Relaxed structures from a DFT study of the reaction SiCl4(g) → SiCl3* + Cl* (dissociative adsorption; SiCl3 goes to the C atom and Cl to the Si atom) at two bonded surface atoms (bare Si and bare C) on otherwise H-covered 4H-SiC(11-20)

They can include metastable forms and reference structures, such as a clean host or a free molecule. Learned potentials proposed many of the starting structures, and made any amorphous part.

A slab (C40Cl4H30Si41), relaxed in r2SCAN+rVV10 with the first 32 atoms held:
115
Lattice="10.6518 0 0 0 10.0684 0 0 0 25" pbc="T T F"
H 0.185 2.021 6
H 5.511 2.021 6
H 3.736 4.538 6
H 9.062 4.538 6
H 1.59 7.055 6
H 6.916 7.055 6
H 3.365 9.572 6
H 8.691 9.572 6
H 3.172 2.25 6.335
H 8.498 2.25 6.335
H 1.397 4.767 6.335
H 6.723 4.767 6.335
H 3.929 7.284 6.335
H 9.255 7.284 6.335
H 0.379 9.801 6.335
H 5.704 9.801 6.335
Si 2.663 0 7.217
Si 7.989 0 7.217
C 2.663 1.89 7.217
C 7.989 1.89 7.217
Si 0.888 2.517 7.217
Si 6.213 2.517 7.217
C 0.888 4.407 7.217
C 6.213 4.407 7.217
Si 4.438 5.034 7.217
Si 9.764 5.034 7.217
C 4.438 6.924 7.217
C 9.764 6.924 7.217
Si 0.888 7.551 7.217
Si 6.213 7.551 7.217
C 0.888 9.441 7.217
C 6.213 9.441 7.217
Si 5.319 0.004 8.74
Si 10.641 0.004 8.738
C -0.001 1.895 8.743
C 5.326 1.895 8.743
Si 3.556 2.515 8.739
Si 8.88 2.521 8.741
C 3.55 4.398 8.747
C 8.882 4.402 8.744
Si 1.779 5.039 8.741
Si 7.113 5.037 8.738
C 1.776 6.929 8.744
C 7.102 6.929 8.743
Si 3.545 7.556 8.736
Si 8.871 7.555 8.739
C 3.546 9.436 8.745
C 8.872 9.436 8.745
Si 2.654 0.003 10.277
Si 7.983 0.003 10.281
C 2.662 1.894 10.275
C 7.991 1.895 10.276
Si 0.888 2.519 10.281
Si 6.217 2.523 10.281
C 0.888 4.407 10.275
C 6.232 4.411 10.27
Si 4.461 5.036 10.257
Si 9.762 5.036 10.282
C 4.437 6.927 10.273
C 9.761 6.929 10.277
Si 0.879 7.555 10.277
Si 6.217 7.554 10.282
C 0.88 9.441 10.275
C 6.209 9.438 10.274
Si 5.321 0.005 11.81
Si 10.641 0.004 11.813
C 5.325 1.884 11.812
C 10.65 1.892 11.819
Si 3.564 2.502 11.809
Si 8.878 2.524 11.816
C 3.524 4.391 11.829
C 8.882 4.403 11.821
Si 1.763 5.043 11.814
C 1.773 6.929 11.816
C 7.104 6.931 11.82
Si 3.534 7.568 11.795
Si 8.871 7.557 11.815
C 3.546 9.44 11.815
C 8.873 9.44 11.82
Si 7.11 5.035 11.857
Si 4.653 5.107 13.081
Si 2.654 0.01 13.341
Si 7.975 0.025 13.342
C 2.647 1.884 13.32
C 7.966 1.892 13.319
Si 0.893 2.526 13.339
Si 6.223 2.574 13.337
C 0.86 4.389 13.316
C 6.21 4.392 13.319
C 4.465 6.915 13.295
C 9.779 6.919 13.326
Si 0.876 7.559 13.341
C 0.909 9.421 13.316
C 6.231 9.425 13.315
Si 9.755 5.043 13.356
Si 6.234 7.565 13.356
H 3.174 2.245 14.212
H 8.47 2.268 14.218
H 1.373 4.75 14.218
H 3.937 7.192 14.213
H 9.268 7.293 14.221
H 0.394 9.77 14.221
H 5.72 9.782 14.219
H 0.21 2.059 14.583
H 5.528 2.069 14.564
H 9.093 4.574 14.603
H 1.578 7.092 14.577
H 6.905 7.117 14.603
H 3.344 9.606 14.578
H 8.662 9.622 14.581
Cl 3.53 4.455 15.962
Cl 6.697 4.792 16.899
Cl 4.639 7.392 16.989
Si 4.816 5.395 17.249
Cl 4.252 4.907 19.126

A slab (C40Cl4H30Si41), relaxed in r2SCAN+rVV10 with the first 32 atoms held:
115
Lattice="10.6518 0 0 0 10.0684 0 0 0 25" pbc="T T F"
H 0.185 2.021 6
H 5.511 2.021 6
H 3.736 4.538 6
H 9.062 4.538 6
H 1.59 7.055 6
H 6.916 7.055 6
H 3.365 9.572 6
H 8.691 9.572 6
H 3.172 2.25 6.335
H 8.498 2.25 6.335
H 1.397 4.767 6.335
H 6.723 4.767 6.335
H 3.929 7.284 6.335
H 9.255 7.284 6.335
H 0.379 9.801 6.335
H 5.704 9.801 6.335
Si 2.663 0 7.217
Si 7.989 0 7.217
C 2.663 1.89 7.217
C 7.989 1.89 7.217
Si 0.888 2.517 7.217
Si 6.213 2.517 7.217
C 0.888 4.407 7.217
C 6.213 4.407 7.217
Si 4.438 5.034 7.217
Si 9.764 5.034 7.217
C 4.438 6.924 7.217
C 9.764 6.924 7.217
Si 0.888 7.551 7.217
Si 6.213 7.551 7.217
C 0.888 9.441 7.217
C 6.213 9.441 7.217
Si 5.318 0.004 8.74
Si 10.641 0.004 8.739
C -0.001 1.895 8.743
C 5.325 1.895 8.741
Si 3.556 2.515 8.739
Si 8.88 2.521 8.74
C 3.55 4.398 8.747
C 8.882 4.402 8.744
Si 1.779 5.039 8.741
Si 7.113 5.037 8.738
C 1.775 6.929 8.744
C 7.102 6.929 8.743
Si 3.545 7.556 8.737
Si 8.871 7.555 8.74
C 3.546 9.436 8.746
C 8.872 9.436 8.745
Si 2.654 0.003 10.277
Si 7.983 0.004 10.281
C 2.661 1.894 10.274
C 7.991 1.896 10.275
Si 0.888 2.519 10.28
Si 6.217 2.523 10.278
C 0.888 4.407 10.276
C 6.232 4.411 10.27
Si 4.461 5.036 10.257
Si 9.762 5.036 10.283
C 4.437 6.927 10.275
C 9.76 6.929 10.277
Si 0.878 7.555 10.277
Si 6.216 7.554 10.283
C 0.88 9.441 10.275
C 6.209 9.438 10.273
Si 5.32 0.005 11.809
Si 10.64 0.004 11.813
C 5.324 1.883 11.805
C 10.65 1.892 11.818
Si 3.563 2.502 11.809
Si 8.878 2.524 11.816
C 3.525 4.391 11.829
C 8.882 4.403 11.822
Si 1.763 5.043 11.815
C 1.772 6.929 11.817
C 7.103 6.931 11.823
Si 3.533 7.568 11.798
Si 8.87 7.557 11.815
C 3.545 9.44 11.816
C 8.872 9.44 11.82
Si 7.11 5.035 11.858
Si 4.654 5.107 13.082
Si 2.654 0.012 13.342
Si 7.975 0.025 13.342
C 2.647 1.886 13.32
C 7.964 1.892 13.318
Si 0.893 2.526 13.339
Si 6.221 2.572 13.325
C 0.859 4.389 13.316
C 6.21 4.389 13.319
C 4.463 6.914 13.299
C 9.778 6.919 13.327
Si 0.875 7.56 13.34
C 0.909 9.422 13.317
C 6.23 9.426 13.315
Si 9.755 5.043 13.358
Si 6.232 7.565 13.36
H 3.166 2.254 14.214
H 8.463 2.271 14.218
H 1.373 4.741 14.22
H 3.942 7.191 14.222
H 9.267 7.293 14.221
H 0.393 9.771 14.221
H 5.719 9.785 14.219
H 5.512 2.057 14.536
H 0.21 2.058 14.583
H 9.093 4.573 14.604
H 1.576 7.091 14.576
H 6.894 7.119 14.614
H 3.343 9.606 14.579
H 8.661 9.624 14.582
Cl 3.522 4.658 16.04
Cl 6.577 3.743 16.965
Cl 4.05 1.578 17.105
Si 4.615 3.505 17.33
Cl 4.179 4.117 19.205
